Relaxed crystal structures

Zr3O2 (R-3c), relaxed in PBEsol:
{"group": "R-3c", "cell": {"a": 5.541, "c": 15.801}, "sites": [["Zr", "18e", 0.3301, 0, 0.25], ["O", "12c", 0, 0, 0.1626]]}

Zr6O (P2221), relaxed in r2SCAN:
{"group": "P222_1", "cell": {"a": 5.669, "b": 9.769, "c": 5.17}, "sites": [["Zr", "2a", 0.8415, 0, 0], ["Zr", "2b", 0.3361, 0.5, 0], ["Zr", "4e", 0.3331, 0.1674, 0.0003], ["Zr", "4e", 0.8357, 0.332, -0.0031], ["O", "2c", 0, 0.167, 0.25]]}
